Relaxed crystal structures

Ba2IrH2 (I4/mmm), relaxed in r2SCAN+D3:
{"group": "I4/mmm", "cell": {"a": 3.94, "c": 16.252}, "sites": [["Ba", "4e", 0, 0, 0.3911], ["Ir", "2a", 0, 0, 0], ["H", "4e", 0, 0, 0.1043]]}

Ti2RhH2 (I4/mmm), relaxed in r2SCAN+D3:
{"group": "I4/mmm", "cell": {"a": 2.927, "c": 11.625}, "sites": [["Ti", "4e", 0, 0, 0.3554], ["Rh", "2a", 0, 0, 0], ["H", "4d", 0, 0.5, 0.25]]}

Ti2CuH2 (I4/mmm), relaxed in r2SCAN+D3:
{"group": "I4/mmm", "cell": {"a": 3.11, "c": 10.102}, "sites": [["Ti", "4e", 0, 0, 0.3557], ["Cu", "2a", 0, 0, 0], ["H", "4d", 0, 0.5, 0.25]]}

Zr2CuH2 (I4/mmm), relaxed in r2SCAN+D3:
{"group": "I4/mmm", "cell": {"a": 3.242, "c": 11.677}, "sites": [["Zr", "4e", 0, 0, 0.3615], ["Cu", "2a", 0, 0, 0], ["H", "4d", 0, 0.5, 0.25]]}

Ti2NbH2 (I4/mmm), relaxed in r2SCAN+D3:
{"group": "I4/mmm", "cell": {"a": 3.259, "c": 10.348}, "sites": [["Ti", "4e", 0, 0, 0.3457], ["Nb", "2a", 0, 0, 0], ["H", "4d", 0, 0.5, 0.25]]}

La2MgH2 (I4/mmm), relaxed in r2SCAN+D3:
{"group": "I4/mmm", "cell": {"a": 4.104, "c": 12.95}, "sites": [["La", "4e", 0, 0, 0.3474], ["Mg", "2a", 0, 0, 0], ["H", "4d", 0, 0.5, 0.25]]}

Ti2ZnH2 (I4/mmm), relaxed in r2SCAN+D3:
{"group": "I4/mmm", "cell": {"a": 2.952, "c": 11.669}, "sites": [["Ti", "4e", 0, 0, 0.3525], ["Zn", "2a", 0, 0, 0], ["H", "4d", 0, 0.5, 0.25]]}

Zr2AgH2 (I4/mmm), relaxed in r2SCAN+D3:
{"group": "I4/mmm", "cell": {"a": 3.291, "c": 12.339}, "sites": [["Zr", "4e", 0, 0, 0.3542], ["Ag", "2a", 0, 0, 0], ["H", "4d", 0, 0.5, 0.25]]}

La2AgH2 (I4/mmm), relaxed in r2SCAN+D3:
{"group": "I4/mmm", "cell": {"a": 3.88, "c": 13.242}, "sites": [["La", "4e", 0, 0, 0.3544], ["Ag", "2a", 0, 0, 0], ["H", "4d", 0, 0.5, 0.25]]}

Lu2AgH2 (I4/mmm), relaxed in r2SCAN+D3:
{"group": "I4/mmm", "cell": {"a": 3.513, "c": 11.947}, "sites": [["Lu", "4e", 0, 0, 0.3512], ["Ag", "2a", 0, 0, 0], ["H", "4d", 0, 0.5, 0.25]]}
